Relaxed point defects in Mg3ZnTe4 (P-43m)

Each is one defect in a periodic cell, named by the atoms that it adds and removes. Nearby atoms may have rearranged, and its site needn't be the most stable one. Unless it was free, the lattice is the bulk crystal's, which may come from another functional.

Bi in place of one Te atom (BiMg36Te47Zn12, charge +1, atomic moments summing to 1.2 μB), relaxed in r2SCAN+rVV10:
96
Lattice="6.3521 12.7042 6.3521 6.3521 6.3521 -12.7042 -6.3521 12.7042 -6.3521" pbc="T T T"
Bi 1.431 20.503 -17.606
Mg 0.008 15.887 -15.888
Mg 3.35 19.051 -15.695
Te 1.534 17.563 -14.253
Mg 3.191 9.527 -12.697
Zn 0.031 12.726 -12.68
Mg -3.154 15.901 -12.696
Mg 3.194 15.906 -12.694
Zn 0.026 19.078 -12.656
Mg 3.215 22.271 -12.625
Te 4.873 11.151 -11.161
Te 4.826 17.537 -11.158
Te 1.569 14.265 -11.141
Te -1.523 17.534 -11.141
Te 1.562 20.615 -11.138
Te 4.856 23.91 -11.119
Mg 3.189 6.36 -9.538
Mg 0.022 9.547 -9.516
Mg -3.166 12.717 -9.538
Mg 3.206 12.716 -9.511
Mg 0.021 15.898 -9.509
Mg 6.362 15.902 -9.513
Mg 3.208 19.076 -9.506
Mg 0.023 22.258 -9.505
Mg 6.389 22.256 -9.495
Mg 3.202 25.439 -9.496
Mg 6.352 9.711 -9.329
Te 4.861 7.888 -7.899
Te 1.564 11.183 -7.877
Te -1.539 14.238 -7.851
Te 4.83 14.259 -7.879
Te 1.564 17.526 -7.884
Te 7.899 17.533 -7.878
Te 4.844 20.616 -7.876
Te 1.563 23.892 -7.875
Te 7.928 23.9 -7.861
Te 4.85 26.976 -7.864
Te 7.973 11.258 -7.797
Mg 9.51 15.867 -6.358
Mg -2.986 16.062 -6.386
Zn 0.057 19.103 -6.37
Zn 0.03 6.376 -6.329
Mg -3.165 9.534 -6.347
Mg 3.201 9.547 -6.34
Zn 0.051 12.727 -6.325
Zn 6.343 12.757 -6.292
Mg 3.205 15.905 -6.334
Zn 6.373 19.073 -6.331
Mg 3.211 22.262 -6.347
Te 1.564 7.918 -4.79
Te -1.551 11.22 -4.814
Te 4.826 11.174 -4.795
Te 1.572 14.264 -4.793
Te 7.905 14.269 -4.769
Te 4.836 17.539 -4.793
Te 11.15 17.499 -4.822
Te 1.587 20.611 -4.815
Te 7.913 20.617 -4.797
Te 4.845 23.895 -4.797
Te -1.455 17.598 -4.747
Mg 0.011 3.177 -3.182
Mg -3.146 6.37 -3.155
Mg 3.195 6.369 -3.154
Mg 0.014 9.559 -3.161
Mg 3.203 12.723 -3.15
Mg 3.213 19.086 -3.157
Mg 0.009 22.216 -3.21
Mg 0.076 15.918 -3.146
Mg 6.368 15.913 -3.144
Mg -3.14 19.121 -3.149
Te 1.563 23.837 -1.585
Te 1.537 4.804 -1.496
Te -1.513 7.917 -1.518
Te 4.829 7.908 -1.529
Te 1.552 11.187 -1.529
Te -1.462 14.331 -1.464
Te 4.836 14.263 -1.518
Te 1.585 17.558 -1.506
Te 7.922 17.55 -1.517
Te -1.497 20.622 -1.512
Te 4.849 20.624 -1.515
Zn 0.031 6.398 0.03
Mg 3.198 9.552 0.005
Zn 0.041 12.715 0.039
Zn 6.377 12.722 0.016
Mg 3.212 15.903 0.022
Zn 0.034 19.077 0.029
Te 4.833 11.181 1.542
Te 1.557 14.28 1.549
Te 7.917 14.267 1.547
Te 1.566 7.922 1.559
Te 4.845 17.548 1.559
Te 1.576 20.619 1.565
Mg 3.156 12.693 3.15
Te 4.777 14.252 4.762
Zn 6.257 12.6 6.206

Bi in place of one Te atom (BiMg36Te47Zn12, atomic moments summing to 0.6 μB), relaxed in r2SCAN+rVV10:
96
Lattice="6.3521 12.7042 6.3521 6.3521 6.3521 -12.7042 -6.3521 12.7042 -6.3521" pbc="T T T"
Bi 1.367 20.622 -17.491
Mg 0.004 15.907 -15.899
Te 1.57 17.615 -14.338
Te 4.809 26.942 -14.238
Mg 3.17 15.93 -12.767
Zn -0.006 12.723 -12.712
Zn 6.352 12.681 -12.69
Mg -3.175 15.879 -12.698
Zn 0.006 19.059 -12.718
Mg 3.178 22.247 -12.701
Zn 6.364 25.424 -12.689
Te 4.76 11.203 -11.16
Te 1.542 14.29 -11.212
Te -1.525 17.511 -11.17
Te 4.808 17.522 -11.181
Te 1.545 20.595 -11.175
Te 4.819 23.879 -11.158
Mg 0.004 9.529 -9.531
Mg 9.522 12.697 -9.517
Mg 3.153 12.754 -9.539
Mg 0.018 15.885 -9.543
Mg 6.342 15.877 -9.541
Mg 3.184 19.062 -9.536
Mg 0 22.22 -9.526
Mg 6.358 22.24 -9.524
Mg 3.181 25.419 -9.522
Mg 6.251 9.615 -9.43
Te 4.764 7.883 -7.851
Te 1.578 11.15 -7.906
Te 7.883 11.199 -7.852
Te -1.491 14.202 -7.924
Te 4.812 14.25 -7.888
Te 1.551 17.516 -7.901
Te 7.877 17.51 -7.903
Te 4.815 20.6 -7.897
Te 11.111 20.586 -7.927
Te 1.541 23.868 -7.894
Te 7.888 23.884 -7.888
Te 4.823 26.975 -7.899
Zn 0.056 12.69 -6.37
Mg 3.187 15.89 -6.352
Mg 9.503 15.867 -6.358
Zn 0.026 19.064 -6.363
Zn 6.35 19.055 -6.36
Mg 3.187 22.24 -6.355
Mg 9.519 22.233 -6.354
Zn 0.004 6.346 -6.338
Mg 3.157 9.515 -6.302
Zn 6.342 12.724 -6.325
Mg -3.012 15.813 -6.291
Te -1.489 11.143 -4.851
Te 1.544 7.848 -4.764
Te 4.811 11.164 -4.799
Te 1.556 14.244 -4.813
Te 7.882 14.253 -4.789
Te -1.485 17.543 -4.783
Te 4.816 17.524 -4.809
Te 11.125 17.497 -4.826
Te 1.556 20.599 -4.821
Te 7.883 20.594 -4.818
Te 4.823 23.877 -4.817
Mg 0.005 3.156 -3.151
Mg -3.171 6.358 -3.172
Mg 0.012 9.516 -3.165
Mg 3.185 12.704 -3.163
Mg -3.013 12.779 -3.244
Mg 0.056 15.9 -3.158
Mg 6.348 15.888 -3.164
Mg 3.191 19.07 -3.173
Mg 9.517 19.053 -3.18
Mg -0.011 22.211 -3.195
Mg 3.163 25.382 -3.174
Mg 3.172 6.29 -3.132
Te 1.521 23.84 -1.57
Te -1.526 7.884 -1.532
Te 4.808 7.877 -1.538
Te 1.542 11.166 -1.535
Te 4.818 14.245 -1.528
Te -1.487 14.28 -1.514
Te 1.572 17.542 -1.514
Te 7.89 17.517 -1.53
Te 4.828 20.601 -1.53
Te 1.572 4.721 -1.445
Mg 3.174 9.517 0
Zn 0.023 12.708 0.018
Zn 6.358 12.698 0.006
Mg 3.197 15.887 0.018
Mg 3.169 22.243 -0.022
Te 1.539 7.88 1.541
Te 4.808 11.158 1.529
Te 7.898 14.24 1.548
Te 1.546 14.259 1.544
Te 1.556 20.613 1.545
Te 4.832 17.517 1.567
Mg 3.157 12.689 3.157
Zn 6.307 12.678 6.309

Si in place of one Te atom (Mg18SiTe23Zn6, charge +2), relaxed in r2SCAN+rVV10:
48
Lattice="-6.3521 -6.3521 6.3521 -6.3521 6.3521 6.3521 -6.3521 0 -12.7042" pbc="T T T"
Zn -6.696 -0.279 -11.679
Te -8.305 -1.901 -10.73
Te -7.927 1.562 -7.829
Si -11.75 -5.362 -6.73
Mg -9.709 -3.354 -6.662
Zn -12.729 0.12 -6.313
Mg -9.566 3.262 -6.296
Zn -6.433 -0.033 -6.247
Te -8.068 -1.698 -4.948
Te -14.179 -1.576 -4.873
Te -4.803 1.481 -4.79
Te -11.155 1.59 -4.795
Mg -15.766 0.024 -3.272
Mg -9.472 -0.004 -3.259
Mg -6.355 -3.061 -3.237
Mg -3.088 -0.048 -3.207
Mg -12.658 3.06 -3.034
Mg -12.998 -2.781 -2.761
Te -4.819 -1.438 -1.563
Te -7.907 1.583 -1.605
Te -11.029 -1.491 -1.478
Te -17.486 -1.354 -1.546
Te -14.154 1.383 -1.473
Te -11.227 4.886 -1.543
Zn -6.372 0.098 -0.037
Mg -9.56 3.169 -0.038
Mg -9.513 -3.219 0.068
Zn -12.554 0.005 0.119
Te -7.875 4.828 1.434
Te -14.185 -1.533 1.55
Te -7.904 -1.452 1.473
Te -4.803 1.62 1.523
Te -11.117 1.602 1.61
Mg -6.325 -3.034 3.038
Mg -6.369 3.282 3.132
Mg -12.626 -3.189 3.181
Mg -9.447 0.059 3.198
Mg -3.342 0.118 3.297
Mg -15.437 -0.312 3.615
Te -7.706 -4.775 4.744
Te -11.073 -1.537 4.784
Te -4.946 -1.454 4.847
Te -7.846 1.649 4.82
Te -14.11 1.647 4.875
Mg -9.471 -3.203 6.311
Zn -12.595 -0.01 6.34
Mg -9.656 3.143 6.253
Te -11.151 1.526 7.908

Si in place of one Te atom (Mg18SiTe23Zn6, charge +4), relaxed in r2SCAN+rVV10:
48
Lattice="-6.3521 -6.3521 6.3521 -6.3521 6.3521 6.3521 -6.3521 0 -12.7042" pbc="T T T"
Te -8.063 1.435 -7.882
Te -11.251 -1.632 -7.797
Zn -6.148 0.246 -6.611
Mg -9.483 -3.152 -6.414
Mg -9.726 3.114 -6.38
Te -7.839 -1.622 -4.75
Te -11.268 1.482 -4.812
Te -4.875 1.545 -4.802
Si -9.448 -3.458 -3.527
Mg -9.474 0.142 -3.273
Mg -3.218 0.013 -3.184
Mg -12.757 3.146 -3.222
Mg -6.423 3.169 -3.165
Mg -13.201 -2.971 -2.966
Te -10.869 -1.93 -1.933
Te -7.893 -4.688 -1.72
Te -14.331 1.505 -1.592
Te -11.213 4.835 -1.647
Te -4.779 -1.502 -1.495
Te -7.904 1.521 -1.545
Mg -9.541 3.195 -0.112
Zn -6.389 -0.029 -0.003
Mg -9.472 -3.244 0.145
Zn -13.07 0.353 0.314
Te -14.29 -1.628 1.41
Te -11.084 1.48 1.447
Te -7.897 -1.546 1.544
Te -4.901 1.498 1.539
Te -7.997 4.812 1.504
Te -1.637 -1.578 1.585
Mg -6.448 3.129 3.118
Mg -12.389 3.198 3.139
Mg -6.407 -3.192 3.187
Mg -15.727 -0.182 3.207
Mg -3.366 -0.095 3.157
Mg -9.504 -0.039 3.191
Te -7.967 -4.79 4.801
Te -11.203 -1.561 4.751
Te -7.922 1.519 4.803
Te -4.89 4.788 4.753
Zn -6.842 5.935 5.965
Zn -6.435 -0.022 6.328
Mg -9.55 3.121 6.327
Mg -9.659 -3.247 6.35
Zn -12.457 -0.31 6.614
Te -8.03 -1.534 7.817
Te -11.247 1.577 7.865
Mg -9.662 -0.003 9.46

Si in place of one Te atom (Mg18SiTe23Zn6, charge +3, atomic moments summing to 0.4 μB), loosely relaxed in r2SCAN+rVV10:
48
Lattice="-6.3521 -6.3521 6.3521 -6.3521 6.3521 6.3521 -6.3521 0 -12.7042" pbc="T T T"
Te -7.985 1.461 -7.918
Te -11.171 -1.651 -7.757
Zn -6.223 0.142 -6.454
Mg -9.664 3.092 -6.417
Mg -9.383 -3.053 -6.179
Te -7.66 -1.387 -4.876
Te -11.24 1.513 -4.81
Si -9.859 -3.846 -3.438
Mg -9.393 0.1 -3.355
Mg -3.263 0.061 -3.204
Mg -12.764 3.121 -3.178
Mg -6.405 3.154 -3.187
Mg -13.144 -3.024 -3.067
Te -10.854 -1.929 -2.003
Te -11.244 4.768 -1.567
Te -4.782 -1.519 -1.525
Te -7.895 1.512 -1.548
Te -14.398 1.552 -1.533
Mg -9.538 3.16 -0.094
Zn -6.342 -0.009 -0.02
Mg -9.372 -3.203 0.057
Zn -13.111 0.356 0.344
Te -11.144 -4.703 1.479
Te -14.332 -1.627 1.454
Te -11.11 1.486 1.48
Te -8.02 4.807 1.535
Te -1.636 -1.596 1.596
Te -7.85 -1.518 1.555
Te -4.861 1.51 1.552
Mg -6.442 3.128 3.115
Mg -12.523 3.279 3.063
Mg -6.362 -3.171 3.214
Mg -15.935 -0.233 3.177
Mg -3.323 -0.073 3.199
Mg -9.518 -0.038 3.196
Te -14.285 1.616 4.529
Te -7.961 -4.786 4.797
Te -11.214 -1.561 4.764
Te -7.913 1.518 4.805
Te -4.878 4.773 4.75
Zn -6.851 5.913 5.954
Zn -6.367 -0.002 6.309
Mg -9.557 3.128 6.319
Mg -9.638 -3.219 6.356
Zn -12.528 -0.287 6.588
Te -8.009 -1.492 7.799
Te -11.254 1.57 7.859
Mg -9.647 0.007 9.477

Si in place of one Te atom (Mg36SiTe47Zn12, charge -2), relaxed in r2SCAN+rVV10:
96
Lattice="6.3521 12.7042 6.3521 6.3521 6.3521 -12.7042 -6.3521 12.7042 -6.3521" pbc="T T T"
Mg 3.003 19.179 -16.05
Te 4.802 14.227 -14.251
Te 1.541 17.503 -14.259
Zn -0.023 19.042 -12.764
Mg 3.156 22.216 -12.77
Mg 3.222 9.507 -12.728
Mg 3.152 15.875 -12.732
Te 4.798 11.16 -11.156
Te 1.531 14.237 -11.179
Te -1.551 17.513 -11.181
Te 4.806 17.505 -11.179
Te 1.524 20.587 -11.192
Te 4.793 23.848 -11.189
Mg 6.471 9.373 -9.685
Mg 3.167 12.686 -9.551
Mg 3.161 19.05 -9.554
Mg 6.327 28.617 -9.552
Mg -0.023 15.862 -9.543
Mg 6.341 15.863 -9.544
Mg 6.346 22.226 -9.543
Mg 3.174 25.401 -9.545
Te 4.793 7.906 -7.902
Te 7.842 11.149 -7.912
Te 1.522 11.162 -7.902
Te 4.798 14.236 -7.894
Te -1.552 14.258 -7.913
Te 1.532 17.513 -7.912
Te 7.884 17.5 -7.91
Te 4.802 20.586 -7.902
Te 7.884 23.85 -7.898
Te 1.529 23.861 -7.907
Te 4.808 26.935 -7.905
Mg 3.161 9.51 -6.375
Zn -0.062 12.691 -6.373
Zn 6.362 12.681 -6.369
Mg 3.153 15.866 -6.363
Zn 6.359 19.043 -6.361
Mg 3.169 22.229 -6.354
Zn 6.346 25.391 -6.36
Mg 9.543 15.883 -6.343
Zn -0.019 19.033 -6.341
Mg -3.337 15.726 -6.238
Zn -6.083 12.951 -6.082
Te -1.563 17.501 -4.865
Te 11.168 17.516 -4.854
Te 1.524 7.886 -4.822
Te -1.556 11.151 -4.81
Te 4.791 11.161 -4.82
Te 1.51 14.236 -4.827
Te 7.879 14.239 -4.819
Si -4.765 14.31 -4.766
Te 4.798 17.508 -4.822
Te 1.534 20.591 -4.826
Te 7.894 20.586 -4.825
Te 4.798 23.865 -4.816
Mg 3.152 6.334 -3.186
Mg -0.03 9.523 -3.198
Mg 6.34 9.513 -3.198
Mg 3.149 12.698 -3.192
Mg -0.071 15.864 -3.197
Mg 6.352 15.877 -3.183
Mg -3.195 18.997 -3.195
Mg 3.158 19.049 -3.179
Mg 9.573 19.033 -3.201
Mg 0.011 22.235 -3.162
Mg 6.347 22.219 -3.186
Mg 3.151 25.385 -3.134
Te 1.545 4.81 -1.557
Te 4.808 7.883 -1.554
Te -1.571 14.197 -1.569
Te 4.802 14.234 -1.552
Te 1.514 17.495 -1.561
Te 7.889 17.515 -1.554
Te -1.566 20.573 -1.567
Te 1.525 11.154 -1.546
Te 4.798 20.584 -1.546
Te 1.499 23.868 -1.538
Zn -0.014 6.301 -0.012
Mg 3.159 9.512 -0.011
Zn -0.029 12.725 -0.028
Zn 6.343 12.693 0.006
Mg 3.161 15.875 -0.008
Mg 9.518 15.867 -0.006
Zn 6.344 19.042 -0.008
Zn -0.015 19.055 -0.015
Mg 3.152 22.267 -0.025
Te 1.528 7.872 1.528
Te 4.795 11.147 1.531
Te 1.531 14.229 1.529
Te 7.88 14.235 1.54
Te 4.807 17.499 1.529
Te 1.527 20.589 1.526
Mg 3.19 12.728 3.189
Mg 6.326 15.858 3.219
Mg 3.164 19.047 3.163
Te 4.821 14.204 4.821

Si in place of one Te atom (Mg36SiTe47Zn12, atomic moments summing to 0.7 μB), relaxed in r2SCAN+rVV10:
96
Lattice="6.3521 12.7042 6.3521 6.3521 6.3521 -12.7042 -6.3521 12.7042 -6.3521" pbc="T T T"
Mg 3.166 12.706 -15.869
Te 1.54 17.586 -14.306
Te 4.808 14.237 -14.229
Te 4.819 20.638 -14.229
Te 4.804 26.955 -14.226
Zn -0.015 12.715 -12.692
Zn 6.346 12.684 -12.694
Mg 3.151 15.915 -12.74
Zn -0.006 19.053 -12.71
Zn 6.338 19.06 -12.707
Mg 3.179 22.249 -12.672
Zn 6.356 25.426 -12.687
Zn 6.335 6.45 -12.624
Te 4.837 11.114 -11.154
Te 7.878 14.239 -11.157
Te 1.536 14.261 -11.163
Te -1.546 17.516 -11.161
Te 4.792 17.524 -11.173
Te 1.531 20.594 -11.163
Te 7.869 20.6 -11.168
Te 4.817 23.888 -11.144
Te 7.889 26.965 -11.145
Mg -0.014 9.533 -9.519
Mg 6.444 9.495 -9.543
Mg 3.18 12.69 -9.535
Mg 9.527 12.719 -9.511
Mg -0.025 15.876 -9.504
Mg 6.328 15.881 -9.535
Mg 9.496 19.044 -9.541
Mg 3.168 19.06 -9.521
Mg 6.35 22.238 -9.512
Mg 3.171 25.42 -9.512
Mg 6.327 28.613 -9.543
Te 4.836 7.888 -7.928
Te 1.537 11.163 -7.885
Te 7.9 11.165 -7.881
Te 4.802 14.238 -7.892
Te 1.533 17.515 -7.884
Te 7.863 17.513 -7.894
Te 4.801 20.603 -7.883
Te 11.108 20.58 -7.908
Te 1.531 23.869 -7.884
Te 7.88 23.881 -7.871
Te 4.813 26.968 -7.883
Te -1.58 14.242 -7.842
Mg 3.181 9.513 -6.356
Mg 9.497 15.876 -6.351
Mg 9.515 22.22 -6.355
Mg 3.163 3.177 -6.342
Zn -0.011 6.359 -6.335
Zn 0.002 12.706 -6.341
Zn 6.331 12.691 -6.346
Mg 3.179 15.886 -6.344
Zn 0 19.059 -6.345
Zn 6.34 19.06 -6.347
Mg 3.171 22.243 -6.335
Mg -3.184 15.831 -6.196
Si -4.925 14.117 -4.93
Te 1.538 7.886 -4.787
Te -1.582 11.214 -4.803
Te 4.799 11.151 -4.803
Te 1.542 14.25 -4.801
Te 7.871 14.231 -4.808
Te -1.526 17.529 -4.776
Te 4.807 17.527 -4.797
Te 11.119 17.511 -4.826
Te 1.53 20.602 -4.802
Te 7.875 20.599 -4.801
Te 4.8 23.887 -4.791
Mg -0.03 9.544 -3.175
Mg 6.343 9.519 -3.164
Mg 3.177 12.705 -3.164
Mg -3.192 12.871 -3.219
Mg 0.032 15.901 -3.152
Mg 6.349 15.885 -3.165
Mg 9.516 19.045 -3.181
Mg 3.179 19.077 -3.161
Mg -0.011 22.241 -3.163
Mg 3.155 6.31 -3.137
Mg 3.139 25.395 -3.141
Te 1.543 4.743 -1.469
Te 4.798 7.879 -1.532
Te 1.526 11.169 -1.539
Te 4.81 14.248 -1.526
Te 1.558 17.538 -1.513
Te 7.881 17.528 -1.524
Te 4.805 20.618 -1.512
Te 1.487 23.887 -1.52
Mg 3.16 9.523 -0.001
Zn 6.345 12.702 0.014
Mg 3.181 15.885 0.023
Mg 3.141 22.267 -0.004
Te 4.794 11.157 1.536
Te 7.884 14.244 1.553
Te 4.819 17.52 1.568
Mg 6.332 15.855 3.207

Si in place of one Te atom (Mg36SiTe47Zn12, charge -1, atomic moments summing to 0.4 μB), relaxed in r2SCAN+rVV10:
96
Lattice="6.3521 12.7042 6.3521 6.3521 6.3521 -12.7042 -6.3521 12.7042 -6.3521" pbc="T T T"
Si 1.366 20.629 -17.493
Mg 0 15.946 -15.908
Te 1.597 17.63 -14.366
Mg 3.159 15.932 -12.792
Zn 0.018 19.052 -12.754
Zn -0.005 12.725 -12.718
Mg -3.174 15.881 -12.703
Mg 3.177 22.242 -12.732
Te 4.79 11.168 -11.156
Te 1.547 14.285 -11.206
Te -1.526 17.521 -11.179
Te 4.808 17.51 -11.189
Te 1.549 20.595 -11.182
Te 4.816 23.874 -11.172
Mg 6.374 9.436 -9.579
Mg 3.168 12.72 -9.559
Mg 6.346 15.86 -9.552
Mg 0.002 15.882 -9.539
Mg 3.186 19.06 -9.546
Mg 0.006 22.217 -9.534
Mg 6.362 22.239 -9.535
Mg 3.187 25.42 -9.533
Te 4.77 7.886 -7.867
Te 1.564 11.152 -7.903
Te 7.861 11.152 -7.898
Te -1.513 14.224 -7.909
Te 4.812 14.236 -7.896
Te 1.556 17.514 -7.904
Te 7.881 17.498 -7.911
Te 4.819 20.598 -7.899
Te 11.138 20.573 -7.914
Te 1.547 23.869 -7.898
Te 7.89 23.879 -7.893
Te 4.826 26.977 -7.912
Mg -3.193 9.572 -6.376
Zn 0.015 12.684 -6.376
Zn 6.36 12.684 -6.358
Mg 3.185 15.875 -6.356
Mg 9.537 15.878 -6.355
Zn 0 19.028 -6.352
Zn 6.36 19.045 -6.363
Mg 9.548 22.224 -6.368
Zn -0.001 6.342 -6.34
Mg 3.16 9.503 -6.323
Mg 3.183 22.234 -6.349
Zn -6.221 12.892 -6.226
Mg -3.174 15.611 -6.136
Te 11.158 17.527 -4.859
Te 1.539 7.853 -4.768
Te -1.528 11.176 -4.827
Te 4.81 11.158 -4.806
Te 1.547 14.239 -4.819
Te 7.887 14.24 -4.817
Te -1.528 17.482 -4.822
Te 4.814 17.517 -4.811
Te 1.541 20.587 -4.823
Te 7.89 20.59 -4.824
Te 4.821 23.878 -4.819
Mg -3.183 12.952 -3.416
Mg -3.173 6.359 -3.181
Mg -0.019 9.527 -3.183
Mg 3.18 12.703 -3.175
Mg 0.029 15.897 -3.166
Mg 6.358 15.877 -3.176
Mg -3.18 19.007 -3.184
Mg 9.547 19.036 -3.196
Mg 3.187 19.07 -3.172
Mg 0.009 22.23 -3.173
Mg 6.358 22.229 -3.182
Mg 3.164 25.382 -3.151
Mg 0.008 3.161 -3.122
Mg 3.156 6.27 -3.124
Te -1.53 14.258 -1.564
Te -1.548 20.578 -1.559
Te -1.525 7.874 -1.536
Te 4.815 7.869 -1.549
Te 1.539 11.156 -1.548
Te 4.82 14.238 -1.535
Te 1.565 17.533 -1.521
Te 7.888 17.518 -1.541
Te 4.82 20.604 -1.527
Te 1.5 23.878 -1.545
Te 1.6 4.691 -1.427
Zn 0.008 6.294 -0.001
Mg 3.174 9.507 -0.009
Zn -0.013 12.707 -0.027
Zn 6.366 12.7 0.015
Mg 3.19 15.877 0.014
Zn 0.006 19.079 0.004
Te 1.545 7.867 1.531
Te 4.809 11.149 1.526
Te 1.528 14.236 1.522
Te 1.548 20.618 1.54
Te 7.9 14.245 1.55
Te 4.829 17.504 1.561
Mg 3.17 12.7 3.164

Si in place of one Te atom (Mg36SiTe47Zn12, charge +1, atomic moments summing to 1.2 μB), relaxed in r2SCAN+rVV10:
96
Lattice="6.3521 12.7042 6.3521 6.3521 6.3521 -12.7042 -6.3521 12.7042 -6.3521" pbc="T T T"
Mg 3.175 12.709 -15.87
Mg 0.013 15.854 -15.858
Te 1.526 17.55 -14.256
Te 4.817 14.244 -14.234
Te 4.806 20.615 -14.247
Te 4.823 26.959 -14.22
Mg 3.14 9.544 -12.684
Zn -0.001 12.708 -12.694
Zn 6.368 12.73 -12.685
Mg 3.187 15.894 -12.7
Zn 0.012 19.062 -12.665
Zn 6.356 19.058 -12.696
Mg 3.184 22.237 -12.679
Zn 6.357 25.407 -12.693
Te 4.844 11.144 -11.177
Te 1.544 14.248 -11.157
Te -1.54 17.514 -11.154
Te 4.818 17.526 -11.154
Te 7.889 20.607 -11.159
Te 4.818 23.877 -11.158
Te 7.889 26.947 -11.154
Te 7.905 14.257 -11.146
Te 1.55 20.605 -11.148
Mg 3.138 6.367 -9.506
Mg -0.005 9.53 -9.519
Mg 6.347 9.544 -9.502
Mg 3.192 12.705 -9.519
Mg 9.536 12.727 -9.513
Mg 0.002 15.887 -9.509
Mg 6.361 15.892 -9.515
Mg 3.183 19.062 -9.514
Mg 9.517 19.054 -9.529
Mg 0.006 22.237 -9.514
Mg 6.346 22.237 -9.521
Mg 3.179 25.404 -9.519
Te 4.843 7.87 -7.903
Te 1.549 11.163 -7.89
Te 7.913 11.153 -7.897
Te -1.556 14.223 -7.857
Te 4.823 14.249 -7.884
Te 1.541 17.524 -7.874
Te 7.898 17.533 -7.871
Te 4.816 20.601 -7.884
Te 11.172 20.627 -7.87
Te 1.543 23.875 -7.883
Te 7.885 23.881 -7.888
Te 4.809 26.949 -7.88
Mg -3.149 15.901 -6.352
Zn 12.631 18.996 -6.405
Mg 3.176 22.233 -6.351
Mg 3.174 3.177 -6.344
Zn 0 6.352 -6.341
Mg -3.166 9.502 -6.33
Mg 3.192 9.535 -6.344
Zn 0.037 12.711 -6.338
Zn 6.357 12.704 -6.35
Mg 3.185 15.887 -6.342
Mg 9.522 15.881 -6.35
Zn 0.002 19.062 -6.339
Zn 6.343 19.06 -6.342
Si -4.93 14.123 -4.933
Te 1.544 7.893 -4.802
Te -1.552 11.195 -4.824
Te 4.825 11.171 -4.804
Te 7.897 14.241 -4.807
Te 1.552 14.253 -4.798
Te -1.548 17.51 -4.782
Te 4.815 17.522 -4.803
Te 11.175 17.533 -4.77
Te 1.541 20.6 -4.793
Te 7.881 20.599 -4.804
Te 4.813 23.869 -4.807
Mg 0.008 3.188 -3.196
Mg 3.183 6.35 -3.156
Mg 0 9.539 -3.161
Mg -3.152 12.702 -3.154
Mg 3.185 12.709 -3.164
Mg 0.023 15.885 -3.162
Mg 6.345 15.878 -3.171
Mg 3.179 19.052 -3.167
Mg -0.011 22.233 -3.169
Mg 3.183 25.421 -3.198
Te 1.524 4.79 -1.504
Te 4.815 7.896 -1.524
Te 1.544 11.172 -1.53
Te 4.815 14.248 -1.529
Te 1.542 17.525 -1.527
Te 7.884 17.513 -1.529
Te 4.814 20.595 -1.531
Te 1.566 23.886 -1.514
Mg 3.185 9.54 0.015
Zn 6.356 12.708 0.001
Mg 3.178 15.884 0.003
Te 7.889 14.246 1.543
Te 4.806 17.527 1.549
Te 4.824 11.182 1.558
